Relaxed crystal structures

Ni2ScNbO6 (P4/nmm), relaxed in r2SCAN+U:
{"group": "P4/nmm", "origin": 2, "cell": {"a": 5.677, "c": 8.538}, "sites": [["Ni", "4d", 0, 0, 0], ["Sc", "2c", 0.25, 0.25, 0.2724], ["Nb", "2c", 0.25, 0.25, 0.7192], ["O", "2c", 0.25, 0.25, 0.0089], ["O", "2c", 0.25, 0.25, 0.5087], ["O", "8j", 0.0096, 0.0096, 0.7794]]}

Ni2ScNbO6 (R3), relaxed in r2SCAN+U:
{"group": "R3", "cell": {"a": 5.157, "c": 14.133}, "sites": [["Ni", "3a", 0, 0, 0.143], ["Nb", "3a", 0, 0, 0.345], ["Ni", "3a", 0, 0, 0.6397], ["Sc", "3a", 0, 0, 0.8475], ["O", "9b", 0.2972, 0.0003, 0.2436], ["O", "9b", 0.6924, 0.0151, 0.7398]]}

Ni2ScNbO6 (R3), relaxed in r2SCAN+U:
{"group": "R3", "cell": {"a": 5.213, "c": 13.862}, "sites": [["Sc", "3a", 0, 0, 0.143], ["Ni", "3a", 0, 0, 0.3552], ["Ni", "3a", 0, 0, 0.6542], ["Nb", "3a", 0, 0, 0.8587], ["O", "9b", 0.3212, 0.021, 0.2528], ["O", "9b", 0.7092, 0.0088, 0.7559]]}

Ni2ScNbO6 (P-1), relaxed in r2SCAN+U:
{"group": "P-1", "cell": {"a": 28.888, "b": 5.848, "c": 5.119, "alpha": 89.81, "beta": 86.86, "gamma": 90.92}, "sites": [["Nb", "2i", -0.0001, 0.1784, 0.2489], ["O", "2i", 0.0359, 0.8936, 0.4205], ["O", "2i", 0.0362, 0.1109, 0.9201], ["O", "2i", 0.0433, 0.3835, 0.388], ["O", "2i", 0.0432, 0.6227, 0.8887], ["Sc", "2i", 0.0816, 0.6806, 0.2206], ["Sc", "2i", 0.0825, 0.3291, 0.7159], ["O", "2i", 0.1211, 0.6291, 0.5482], ["O", "2i", 0.121, 0.3895, 0.0465], ["O", "2i", 0.1281, 0.1172, 0.5158], ["O", "2i", 0.1283, 0.8983, 0.0183], ["Nb", "2i", 0.1639, 0.1872, 0.1806], ["Nb", "2i", 0.1646, 0.8334, 0.6901], ["O", "2i", 0.1997, 0.9082, 0.3593], ["O", "2i", 0.2012, 0.1199, 0.8577], ["O", "2i", 0.2074, 0.3889, 0.3227], ["O", "2i", 0.2086, 0.6314, 0.8157], ["Sc", "2i", 0.2413, 0.6866, 0.1703], ["Sc", "2i", 0.251, 0.3469, 0.6367], ["O", "2i", 0.2876, 0.609, 0.4443], ["O", "2i", 0.2895, 0.3728, 0.9754], ["O", "2i", 0.2938, 0.1087, 0.4521], ["O", "2i", 0.2957, 0.8694, 0.9824], ["Nb", "2i", 0.3256, 0.1432, 0.1214], ["Ni", "2i", 0.3289, 0.8434, 0.6249], ["Ni", "2i", 0.3354, 0.6143, 0.1255], ["O", "2i", 0.3729, 0.1046, 0.8077], ["O", "2i", 0.3764, 0.6278, 0.791], ["O", "2i", 0.3746, 0.3546, 0.2629], ["O", "2i", 0.3728, 0.8725, 0.2904], ["Ni", "2i", 0.415, 0.1185, 0.4485], ["Ni", "2i", 0.4148, 0.6168, 0.4465], ["Ni", "2i", 0.4163, 0.3707, 0.93], ["Ni", "2i", 0.4169, 0.8681, 0.9437], ["O", "2i", 0.4581, 0.1229, 0.0988], ["O", "2i", 0.4582, 0.6205, 0.0995], ["O", "2i", 0.4576, 0.371, 0.5918], ["O", "2i", 0.4579, 0.8725, 0.5929], ["Ni", "2i", 0.5001, 0.1247, 0.7498], ["Ni", "2i", 0.5, 0.6255, 0.7503]]}

Ni2ScNbO6 (Pc), relaxed in r2SCAN+U:
{"group": "Pc", "cell": {"a": 5.177, "b": 5.343, "c": 9.155, "beta": 124.38}, "sites": [["Ni", "2a", 0, 0.2169, 0], ["Ni", "2a", 0.4961, 0.2752, 0.4978], ["Sc", "2a", 0.72, 0.285, 0.2275], ["Nb", "2a", 0.2258, 0.2133, 0.722], ["O", "2a", 0.119, 0.1383, 0.2575], ["O", "2a", 0.2913, 0.4829, 0.601], ["O", "2a", 0.4028, 0.0016, 0.1108], ["O", "2a", 0.5755, 0.3465, 0.9405], ["O", "2a", 0.8172, 0.1461, 0.4588], ["O", "2a", 0.9126, 0.3459, 0.7542]]}

ScNbO4 (Pnc2), relaxed in r2SCAN+U:
{"group": "Pnc2", "cell": {"a": 5.105, "b": 4.812, "c": 5.706}, "sites": [["Sc", "2a", 0, 0, 0], ["Nb", "2b", 0.5, 0, 0.3666], ["O", "4c", 0.189, 0.2116, 0.2853], ["O", "4c", 0.3371, 0.7397, 0.5657]]}

Ni2ScNbO6 (P21), relaxed in r2SCAN+U:
{"group": "P2_1", "cell": {"a": 29.06, "b": 5.833, "c": 5.166, "beta": 94.35}, "sites": [["O", "2a", 0.008, 0.087, 0.9226], ["O", "2a", 0.0031, 0.884, 0.4536], ["Nb", "2a", 0.0436, 0.1722, 0.6347], ["Sc", "2a", 0.0449, 0.8237, 0.1339], ["O", "2a", 0.0866, 0.3704, 0.8165], ["O", "2a", 0.0824, 0.8698, 0.8069], ["O", "2a", 0.0909, 0.5996, 0.3452], ["O", "2a", 0.0774, 0.1065, 0.332], ["Nb", "2a", 0.1256, 0.6706, 0.6704], ["Sc", "2a", 0.1254, 0.3213, 0.1706], ["O", "2a", 0.1646, 0.3715, 0.5301], ["O", "2a", 0.1678, 0.8726, 0.5312], ["O", "2a", 0.1603, 0.5998, -0.0008], ["O", "2a", 0.1725, 0.1009, 0.0047], ["Nb", "2a", 0.2074, 0.1729, 0.708], ["Sc", "2a", 0.2066, 0.8213, 0.2036], ["O", "2a", 0.2505, 0.3746, 0.8793], ["O", "2a", 0.2464, 0.8718, 0.8835], ["O", "2a", 0.2532, 0.6043, 0.4094], ["O", "2a", 0.2415, 0.097, 0.4118], ["Nb", "2a", 0.2876, 0.6685, 0.7313], ["Sc", "2a", 0.2881, 0.3131, 0.246], ["O", "2a", 0.3308, 0.3865, 0.5827], ["O", "2a", 0.3336, 0.8602, 0.6115], ["O", "2a", 0.328, 0.5982, 0.0619], ["O", "2a", 0.3367, 0.1175, 0.1145], ["Ni", "2a", 0.3735, 0.1159, 0.4553], ["Ni", "2a", 0.374, 0.617, 0.4389], ["Ni", "2a", 0.3729, 0.3591, 0.9392], ["Ni", "2a", 0.3733, 0.8696, 0.9606], ["O", "2a", 0.4161, 0.1142, 0.7991], ["O", "2a", 0.4151, 0.6165, 0.7967], ["O", "2a", 0.4159, 0.3675, 0.2989], ["O", "2a", 0.4159, 0.864, 0.3011], ["Ni", "2a", 0.4578, 0.1162, 0.15], ["Ni", "2a", 0.4579, 0.6149, 0.1483], ["Ni", "2a", 0.4578, 0.3665, 0.6493], ["Ni", "2a", 0.4579, 0.8646, 0.6507], ["O", "2a", 0.4998, 0.1156, 0.4999], ["O", "2a", 0.5, 0.3656, -0.0006]]}

Ni2ScNbO6 (R32), relaxed in r2SCAN+U:
{"group": "R32", "cell": {"a": 5.151, "c": 28.475}, "sites": [["Nb", "6c", 0, 0, 0.0531], ["Sc", "6c", 0, 0, 0.1985], ["Ni", "6c", 0, 0, 0.3031], ["Ni", "6c", 0, 0, 0.4524], ["O", "9d", 0.2902, 0, 0], ["O", "18f", 0.6898, 0.0115, 0.2519], ["O", "9e", 0.3051, 0, 0.5]]}

Ni2ScNbO6 (P21/c), relaxed in r2SCAN+U:
{"group": "P2_1/c", "cell": {"a": 7.394, "b": 5.13, "c": 13.081, "beta": 116.75}, "sites": [["Ni", "4e", 0.2325, 0.2455, 0.3048], ["Ni", "4e", 0.2636, 0.7413, 0.1946], ["Sc", "4e", 0.377, 0.2323, 0.1122], ["Nb", "4e", 0.1349, 0.7479, 0.9024], ["O", "4e", 0.0346, 0.5455, 0.2111], ["O", "4e", 0.1313, 0.098, 0.1364], ["O", "4e", 0.2164, 0.588, 0.0419], ["O", "4e", 0.2733, 0.0717, 0.9507], ["O", "4e", 0.3438, 0.6169, 0.8597], ["O", "4e", 0.4565, 0.0719, 0.7788]]}
